Relaxed crystal structures

Lu2Te3 (Fddd), relaxed in r2SCAN+rVV10:
{"group": "Fddd", "origin": 2, "cell": {"a": 8.503, "b": 12.013, "c": 25.458}, "sites": [["Lu", "16g", 0.125, 0.125, 0.0424], ["Lu", "16g", 0.125, 0.125, 0.3751], ["Te", "16e", 0.3784, 0.125, 0.125], ["Te", "32h", 0.1247, 0.3755, 0.2082]]}

LuAuTe2 (P3m1), relaxed in r2SCAN:
{"group": "P3m1", "cell": {"a": 4.448, "c": 7.028}, "sites": [["Lu", "1a", 0, 0, 0], ["Te", "1b", "1/3", "2/3", 0.2244], ["Te", "1c", "2/3", "1/3", 0.753], ["Au", "1b", "1/3", "2/3", 0.6113]]}

LuAuTe2 (Pna21), relaxed in r2SCAN+rVV10:
{"group": "Pna2_1", "cell": {"a": 7.498, "b": 8.693, "c": 7.013}, "sites": [["Lu", "4a", 0.2379, 0.1224, 0], ["Au", "4a", 0.0258, 0.1432, 0.3683], ["Te", "4a", 0.0885, 0.8575, 0.2367], ["Te", "4a", 0.0975, 0.4073, 0.1925]]}

LuAuTe2 (P3m1), relaxed in r2SCAN+rVV10:
{"group": "P3m1", "cell": {"a": 4.448, "c": 7.139}, "sites": [["Lu", "1a", 0, 0, 0], ["Au", "1b", "1/3", "2/3", 0.1915], ["Te", "1b", "1/3", "2/3", 0.783], ["Te", "1c", "2/3", "1/3", 0.3302]]}

Lu2AgAuTe4 (P21), relaxed in r2SCAN+rVV10:
{"group": "P2_1", "cell": {"a": 7.102, "b": 14.943, "c": 4.392, "beta": 90.33}, "sites": [["Lu", "2a", 0.223, 0.13, 0.0109], ["Lu", "2a", 0.2714, 0.8714, 0.4769], ["Te", "2a", 0.4717, 0.7757, 0.985], ["Te", "2a", 0.0242, 0.223, 0.504], ["Te", "2a", 0.0182, 0.9524, 0.9807], ["Te", "2a", 0.4675, 0.0496, 0.5099], ["Au", "2a", 0.6522, 0.9221, 0.1592], ["Ag", "2a", 0.8597, 0.0578, 0.4824]]}
